Relaxed crystal structures

BaAg2Au3 (Cmcm), relaxed in r2SCAN:
{"group": "Cmcm", "cell": {"a": 10.898, "b": 9.426, "c": 5.545}, "sites": [["Ba", "4c", 0, 0.206, 0.25], ["Ag", "8e", 0.2775, 0, 0], ["Au", "4c", 0, 0.5669, 0.25], ["Au", "8g", 0.1896, 0.7666, 0.25]]}

Ag3Au (Pm-3m), relaxed in r2SCAN:
{"group": "Pm-3m", "cell": {"a": 4.107}, "sites": [["Ag", "3c", 0, 0.5, 0.5], ["Au", "1a", 0, 0, 0]]}

Ag2Au5 (C2/c), relaxed in r2SCAN:
{"group": "C2/c", "cell": {"a": 12.933, "b": 5.006, "c": 7.569, "beta": 92.33}, "sites": [["Ag", "8f", 0.0713, 0.1671, 0.1061], ["Au", "4e", 0, 0.6666, 0.25], ["Au", "8f", 0.1422, 0.3334, 0.4634], ["Au", "8f", 0.2133, 0.1668, 0.82]]}

AgAu3 (Pm-3m), relaxed in r2SCAN:
{"group": "Pm-3m", "cell": {"a": 4.116}, "sites": [["Ag", "1a", 0, 0, 0], ["Au", "3c", 0, 0.5, 0.5]]}

Ag3Au7 (C2/m), relaxed in r2SCAN:
{"group": "C2/m", "cell": {"a": 14.813, "b": 4.135, "c": 5.811, "beta": 101.65}, "sites": [["Ag", "2a", 0, 0, 0], ["Ag", "4i", 0.2005, 0, 0.5999], ["Au", "2c", 0, 0, 0.5], ["Au", "4i", 0.1997, 0, 0.1004], ["Au", "4i", 0.3997, 0, 0.2009], ["Au", "4i", 0.3997, 0, 0.7003]]}

BaAu (Pnma), relaxed in r2SCAN:
{"group": "Pnma", "cell": {"a": 8.364, "b": 5.002, "c": 6.403}, "sites": [["Ba", "4c", 0.1857, 0.25, 0.14], ["Au", "4c", 0.0381, 0.25, 0.6378]]}

BaAg (Pnma), relaxed in r2SCAN:
{"group": "Pnma", "cell": {"a": 8.749, "b": 4.976, "c": 6.641}, "sites": [["Ba", "4c", 0.1813, 0.25, 0.1308], ["Ag", "4c", 0.033, 0.25, 0.6129]]}

Ba3Au2 (R-3), relaxed in r2SCAN:
{"group": "R-3", "cell": {"a": 10.064, "c": 19.551}, "sites": [["Ba", "3a", 0, 0, 0], ["Ba", "6c", 0, 0, 0.1972], ["Ba", "18f", 0.0059, 0.2634, 0.5918], ["Au", "18f", 0.0217, 0.6168, 0.5715]]}

Ba (Im-3m), relaxed in r2SCAN:
{"group": "Im-3m", "cell": {"a": 5.067}, "sites": [["Ba", "2a", 0, 0, 0]]}
